Relaxed structures: I4/m Ba2CaWO6(101) on P63/mmc WSe2(0001)

2 cells of Ba2CaWO6(101) on 6 of WSe2(0001), with [1-1-1] along [1-100]; the film is strained by −3.5% and −3.6% in the plane and +3.5% along its normal. The learned potential PET-MAD placed the film on the substrate, for up to three pairs of terminations. DFT then relaxed up to 6 Å on each side of the interface, with the rest of the substrate held and the rest of the film rigid, and the same atoms of each slab alone.

The interface (16 Ba, 8 Ca, 48 O, 48 Se and 32 W atoms), relaxed in r2SCAN+rVV10:
152
Lattice="0 5.7146 0 -9.8979 0 0 0 0 60.48" pbc="T T F"
Se -8.242 0.946 7.732
Se -4.942 0.946 7.732
Se -1.643 0.946 7.732
Se -9.892 3.803 7.732
Se -6.592 3.803 7.732
Se -3.293 3.803 7.732
W -9.894 1.898 9.395
W -6.595 1.898 9.395
W -3.296 1.898 9.395
W -8.245 4.755 9.395
W -4.945 4.755 9.395
W -1.646 4.755 9.395
Se -8.245 0.945 11.056
Se -4.945 0.945 11.056
Se -1.646 0.945 11.056
Se -9.894 3.803 11.056
Se -6.595 3.803 11.056
Se -3.296 3.803 11.056
Se -6.599 1.905 14.371
Se -3.299 1.905 14.371
Se 0 1.905 14.371
Se -8.248 4.762 14.371
Se -4.949 4.762 14.371
Se -1.65 4.762 14.371
W -8.248 0.952 16.038
W -4.949 0.952 16.038
W -1.65 0.952 16.038
W -6.599 3.81 16.038
W -3.299 3.81 16.038
W 0 3.81 16.038
Se -6.599 1.905 17.704
Se -3.299 1.905 17.704
Se 0 1.905 17.704
Se -8.248 4.762 17.704
Se -4.949 4.762 17.704
Se -1.65 4.762 17.704
Se -8.248 0.952 20.913
Se -4.949 0.952 20.913
Se -1.65 0.952 20.913
Se -6.599 3.81 20.913
Se -3.299 3.81 20.913
Se 0 3.81 20.913
W -6.599 1.905 22.579
W -3.299 1.905 22.579
W 0 1.905 22.579
W -8.248 4.762 22.579
W -4.949 4.762 22.579
W -1.65 4.762 22.579
Se -8.248 0.952 24.246
Se -4.949 0.952 24.246
Se -1.65 0.952 24.246
Se -6.599 3.81 24.246
Se -3.299 3.81 24.246
Se 0 3.81 24.246
Se -8.237 2.85 27.524
Se -1.654 2.848 27.521
Se -4.944 2.856 27.525
Se -9.892 5.711 27.518
Se -6.582 5.705 27.518
Se -3.312 5.709 27.518
W -9.894 1.902 29.182
W -6.579 1.887 29.184
W -3.31 1.89 29.189
W -8.228 4.765 29.179
W -4.947 4.755 29.203
W -1.663 4.766 29.17
Se -8.211 2.865 30.831
Se -1.677 2.869 30.829
Se -9.896 5.679 30.826
Se -4.942 2.848 30.875
Se -6.592 5.706 30.877
Se -3.301 5.712 30.874
Ca -9.892 1.882 33.142
O -1.8 1.722 34.173
O -6.776 4.558 34.155
Ba -6.453 1.848 34.314
O -9.276 3.536 34.255
O -8.906 0.514 34.364
O -4.197 0.494 34.444
O -4.053 3.233 34.389
Ba -1.793 4.711 34.424
W -8.174 4.712 35.33
W -3.328 1.844 35.367
O -7.494 3.265 36.391
O -7.279 0.255 36.459
O -2.472 0.498 36.519
O -2.354 3.15 36.469
O -4.752 1.928 36.648
Ba -4.898 4.698 36.624
O -9.688 4.792 36.58
Ba -9.886 1.845 36.704
Ca -6.583 1.839 37.902
Ca -1.614 4.697 37.901
O -8.371 1.806 39.229
Ba -3.288 1.837 39.176
Ba -8.237 4.694 39.176
O -3.422 4.664 39.229
O -5.721 0.322 39.292
O -0.812 0.494 39.328
O -0.772 3.179 39.292
O -5.761 3.351 39.328
W -9.88 1.84 40.399
W -4.931 4.698 40.399
O -4.104 0.332 41.469
O -9.086 0.502 41.507
O -9.053 3.189 41.469
O -4.137 3.36 41.507
Ba -6.575 1.841 41.623
O -1.487 1.873 41.571
O -6.436 4.73 41.571
Ba -1.626 4.699 41.623
Ca -3.281 1.839 42.902
Ca -8.23 4.697 42.902
Ba -9.886 1.836 44.182
O -5.071 1.805 44.235
Ba -4.937 4.693 44.182
O -0.122 4.662 44.235
O -2.421 0.321 44.297
O -7.409 0.492 44.334
O -7.37 3.178 44.297
O -2.461 3.349 44.334
W -6.58 1.839 45.405
W -1.631 4.696 45.405
O -0.803 0.331 46.475
O -5.786 0.501 46.513
O -5.752 3.188 46.475
O -0.837 3.358 46.513
Ba -3.275 1.84 46.629
O -8.085 1.872 46.577
Ba -8.224 4.697 46.629
O -3.136 4.729 46.577
Ca -9.896 1.836 47.9
Ca -4.926 4.693 47.904
Ba -1.632 4.688 49.144
Ba -6.596 1.832 49.222
O -6.745 4.659 49.172
O -9.078 0.307 49.29
O -1.767 1.792 49.307
O -9.122 3.371 49.312
O -4.091 0.46 49.395
O -4.045 3.197 49.354
W -8.199 4.69 50.432
W -3.333 1.829 50.498
O -7.386 0.341 51.365
Ba -9.743 1.831 51.357
O -7.435 3.314 51.388
Ba -5.079 4.679 51.499
O -2.492 0.486 51.627
O -4.821 1.887 51.551
O -2.421 3.171 51.576
O -9.742 4.732 51.632
Ca -1.607 4.686 52.75

The strained slab of I4/m Ba2CaWO6(101) alone (16 Ba, 8 Ca, 48 O and 8 W atoms), relaxed in r2SCAN+rVV10:
80
Lattice="0 5.7146 0 -9.8979 0 0 0 0 33.6" pbc="T T F"
Ca -9.876 1.874 6.968
O -9.166 3.59 7.92
O -1.706 1.764 8.129
O -8.837 0.544 8.185
Ba -6.417 1.848 8.207
O -6.657 4.604 8.183
O -4.111 0.484 8.307
O -4.008 3.222 8.27
Ba -1.778 4.696 8.349
W -8.178 4.708 9.187
W -3.309 1.84 9.263
O -7.583 3.221 10.245
O -9.779 4.74 10.325
O -7.386 0.223 10.416
O -2.492 0.498 10.441
O -2.401 3.14 10.414
O -4.803 1.904 10.475
Ba -4.91 4.703 10.484
Ba -0.002 1.821 10.584
Ca -6.596 1.84 11.781
Ca -1.618 4.693 11.794
O -8.371 1.808 13.114
Ba -3.288 1.839 13.06
Ba -8.237 4.696 13.06
O -3.422 4.665 13.114
O -5.721 0.323 13.176
O -0.811 0.495 13.213
O -0.772 3.181 13.176
O -5.76 3.352 13.213
W -9.88 1.841 14.284
W -4.931 4.699 14.284
O -4.103 0.333 15.354
O -9.085 0.504 15.391
O -9.052 3.191 15.354
O -4.136 3.361 15.391
Ba -6.575 1.843 15.508
O -1.487 1.874 15.455
O -6.436 4.731 15.455
Ba -1.626 4.7 15.508
Ca -3.281 1.841 16.786
Ca -8.23 4.698 16.786
Ba -9.886 1.837 18.066
O -5.071 1.806 18.119
Ba -4.937 4.694 18.066
O -0.122 4.664 18.119
O -2.421 0.322 18.182
O -7.409 0.493 18.218
O -7.37 3.179 18.182
O -2.46 3.351 18.218
W -6.58 1.84 19.289
W -1.631 4.697 19.289
O -0.803 0.332 20.359
O -5.785 0.502 20.397
O -5.752 3.189 20.359
O -0.836 3.36 20.397
Ba -3.275 1.841 20.513
O -8.085 1.873 20.461
Ba -8.224 4.699 20.513
O -3.136 4.73 20.461
Ca -9.895 1.838 21.785
Ca -4.925 4.694 21.789
Ba -1.632 4.689 23.028
Ba -6.595 1.833 23.106
O -6.745 4.66 23.056
O -9.078 0.308 23.175
O -1.767 1.793 23.191
O -4.044 3.198 23.238
O -9.122 3.372 23.196
O -4.09 0.461 23.279
W -8.199 4.691 24.316
W -3.333 1.83 24.382
O -7.386 0.342 25.249
Ba -9.742 1.832 25.241
O -7.435 3.315 25.272
O -4.82 1.888 25.436
Ba -5.078 4.681 25.384
O -2.491 0.487 25.511
O -2.42 3.173 25.461
O -9.742 4.733 25.516
Ca -1.607 4.687 26.634
